Relaxed structures: Fm-3m NbN(100) on P63/mmc NbSe2(0001)

8 cells of NbN(100) on 7 of NbSe2(0001), with [01-1] along [1-100]; the film is strained by −2.6% and −3.6% in the plane and +1.4% along its normal. The learned potential PET-MAD placed the film on the substrate, for up to three pairs of terminations. DFT then relaxed up to 6 Å on each side of the interface, with the rest of the substrate held and the rest of the film rigid, and the same atoms of each slab alone.

The interface (48 N, 62 Nb and 28 Se atoms), relaxed in r2SCAN+rVV10:
138
Lattice="0 6.0043 0 -12.1331 -3.0021 0 0 0 38.4" pbc="T T F"
Se -8.675 -1 7.397
Se -5.209 -1 7.397
Se -10.409 2.002 7.397
Se -6.942 2.002 7.397
Se -3.475 2.002 7.397
Se -0.009 2.002 7.397
Se -1.742 5.004 7.397
Nb -10.405 0.002 9.065
Nb -6.939 0.002 9.065
Nb -3.472 0.002 9.065
Nb -0.006 0.002 9.065
Nb -8.672 3.004 9.065
Nb -5.206 3.004 9.065
Nb -1.739 3.004 9.065
Se -8.672 -0.996 10.714
Se -5.206 -0.995 10.714
Se -10.406 2.007 10.714
Se -6.939 2.007 10.714
Se -3.472 2.007 10.714
Se -0.006 2.007 10.714
Se -1.739 5.009 10.714
Se -10.401 -2.021 13.707
Se -8.694 1.003 13.683
Se -5.184 0.984 13.687
Se -1.709 0.995 13.731
Se -6.886 3.994 13.672
Se -3.413 4.036 13.728
Se -0.006 4.048 13.752
Nb -10.41 -0.028 15.331
Nb -6.951 -0.002 15.293
Nb -8.625 3.015 15.308
Nb -5.152 2.983 15.307
Nb -12.123 -2.953 15.416
Nb -3.452 0.044 15.373
Nb -1.714 2.97 15.37
Se -10.264 -1.983 17.013
Se -12.129 0.996 17.024
Se -8.72 1.008 16.964
Se -5.306 1.014 16.976
Se -6.826 4.013 16.956
Se -3.421 4.014 16.999
Se -1.76 1.04 17.096
N -4.665 -0.491 19.545
N -7.702 2.514 19.517
N -4.638 2.52 19.538
N -10.715 -0.464 19.575
N -7.689 -0.481 19.556
N -10.755 2.51 19.588
Nb -9.322 -1.988 19.717
Nb -9.121 1.029 19.694
Nb -6.059 1.019 19.678
N -1.643 2.586 19.709
Nb -6.275 3.996 19.682
Nb -3.235 4.03 19.73
N -1.605 5.463 19.715
Nb -3.064 1.007 19.811
Nb -0.152 1.045 19.847
Nb -0.048 3.998 19.752
Nb -7.697 -0.478 21.725
Nb -7.694 2.507 21.729
Nb -4.703 2.566 21.744
Nb -10.763 -0.478 21.789
Nb -4.623 -0.485 21.762
Nb -10.673 2.449 21.784
Nb -1.684 -0.411 21.865
Nb -1.579 2.435 21.866
N -9.204 -1.981 22.016
N -9.197 0.98 22.04
N -6.176 1.01 22.006
N -6.187 4.048 22.009
N -3.106 3.992 22.042
N -0.032 0.949 22.086
N -3.222 1.078 22.082
N -0.158 4.043 22.053
N -10.751 -0.481 24.146
N -7.678 -0.484 24.078
N -4.648 -0.491 24.12
N -10.637 2.497 24.107
N -7.694 2.516 24.075
N -4.738 2.539 24.075
N -1.557 2.504 24.19
N -1.714 5.53 24.186
Nb -9.189 -1.962 24.378
Nb -0.075 0.919 24.369
Nb -9.174 0.979 24.392
Nb -6.183 1.009 24.382
Nb -3.195 1.101 24.376
Nb -3.163 3.949 24.37
Nb -6.202 4.041 24.39
Nb -0.102 4.096 24.371
N -9.21 -1.99 26.497
Nb -10.726 -0.489 26.497
Nb -7.693 -0.489 26.497
Nb -4.66 -0.489 26.497
N -9.21 1.012 26.497
N -6.176 1.012 26.497
N -3.143 1.012 26.497
N -0.11 1.012 26.497
Nb -10.726 2.513 26.497
Nb -7.693 2.513 26.497
Nb -4.66 2.513 26.497
Nb -1.626 2.513 26.497
N -6.176 4.015 26.497
N -3.143 4.014 26.497
N -0.11 4.014 26.497
Nb -1.626 5.516 26.497
N -10.725 -0.49 28.677
N -7.692 -0.49 28.677
N -4.659 -0.49 28.677
N -10.725 2.512 28.677
N -7.692 2.512 28.677
N -4.659 2.512 28.677
N -1.625 2.512 28.677
N -1.625 5.514 28.677
Nb -9.209 -1.991 28.905
Nb -9.209 1.012 28.905
Nb -6.176 1.012 28.905
Nb -3.143 1.012 28.905
Nb -0.11 1.012 28.905
Nb -6.176 4.014 28.905
Nb -3.143 4.014 28.905
Nb -0.11 4.014 28.905
Nb -10.72 -0.496 30.843
Nb -7.687 -0.496 30.843
Nb -4.653 -0.496 30.843
Nb -10.72 2.506 30.843
Nb -7.687 2.506 30.843
Nb -4.653 2.506 30.843
Nb -1.62 2.506 30.843
Nb -1.62 5.509 30.843
N -9.203 -1.995 31.149
N -9.203 1.007 31.149
N -6.169 1.007 31.149
N -3.136 1.007 31.149
N -0.103 1.007 31.149
N -6.169 4.009 31.149
N -3.136 4.009 31.149
N -0.103 4.009 31.149

The strained slab of Fm-3m NbN(100) alone (48 N and 48 Nb atoms), relaxed in r2SCAN+rVV10:
96
Lattice="0 6.0043 0 -12.1331 -3.0021 0 0 0 25.6" pbc="T T F"
N -10.684 -0.506 6.897
N -7.647 -0.513 6.897
N -4.619 -0.483 6.934
N -10.678 2.501 6.9
N -7.654 2.509 6.904
N -4.614 2.486 6.921
N -1.58 2.515 6.93
N -1.581 5.491 6.919
Nb -9.17 -2.002 7.258
Nb -9.16 0.991 7.277
Nb -6.155 1.003 7.275
Nb -3.08 1.003 7.29
Nb -0.072 0.995 7.287
Nb -6.12 4.001 7.284
Nb -3.12 4.007 7.293
Nb -0.05 4.005 7.271
Nb -10.671 -0.489 9.231
Nb -7.671 -0.455 9.231
Nb -1.576 2.443 9.247
Nb -10.696 2.504 9.228
Nb -7.632 2.471 9.234
Nb -4.601 -0.574 9.254
Nb -4.632 2.563 9.251
Nb -1.58 5.547 9.25
N -9.152 -2.01 9.418
N -6.081 0.985 9.435
N -0.092 3.996 9.431
N -9.186 1.023 9.47
N -3.16 1.002 9.454
N -0.031 1.007 9.48
N -6.193 4.022 9.463
N -3.03 3.988 9.466
N -10.681 -0.507 11.512
N -7.664 -0.488 11.5
N -4.597 -0.508 11.53
N -10.675 2.512 11.499
N -7.641 2.493 11.509
N -4.642 2.506 11.516
N -1.558 2.503 11.516
N -1.596 5.501 11.525
Nb -9.15 -2.001 11.815
Nb -9.178 1.013 11.819
Nb -6.129 0.978 11.812
Nb -3.099 1.022 11.809
Nb -0.069 0.992 11.819
Nb -6.149 4.018 11.814
Nb -3.097 3.969 11.812
Nb -0.049 4.019 11.812
N -9.165 -2.003 13.926
Nb -10.682 -0.502 13.926
Nb -7.649 -0.502 13.926
Nb -4.615 -0.501 13.926
N -9.165 1 13.926
N -6.132 1 13.926
N -3.099 1 13.926
N -0.065 1 13.926
Nb -10.682 2.501 13.926
Nb -7.649 2.501 13.926
Nb -4.615 2.501 13.926
Nb -1.582 2.501 13.926
N -6.132 4.002 13.926
N -3.099 4.002 13.926
N -0.065 4.002 13.926
Nb -1.582 5.503 13.926
N -10.681 -0.503 16.106
N -7.648 -0.503 16.106
N -4.614 -0.503 16.106
N -10.681 2.5 16.106
N -7.648 2.499 16.106
N -4.614 2.499 16.106
N -1.581 2.5 16.106
N -1.581 5.502 16.106
Nb -9.165 -2.003 16.334
Nb -9.165 0.999 16.334
Nb -6.132 0.999 16.334
Nb -3.098 0.999 16.334
Nb -0.065 0.999 16.334
Nb -6.132 4.001 16.334
Nb -3.098 4.001 16.334
Nb -0.065 4.001 16.334
Nb -10.675 -0.509 18.271
Nb -7.642 -0.509 18.271
Nb -4.609 -0.509 18.271
Nb -10.675 2.494 18.271
Nb -7.642 2.494 18.271
Nb -4.609 2.494 18.271
Nb -1.576 2.494 18.271
Nb -1.576 5.496 18.271
N -9.158 -2.008 18.578
N -9.158 0.994 18.578
N -6.125 0.994 18.578
N -3.092 0.994 18.578
N -0.058 0.994 18.578
N -6.125 3.996 18.578
N -3.092 3.996 18.578
N -0.058 3.996 18.578
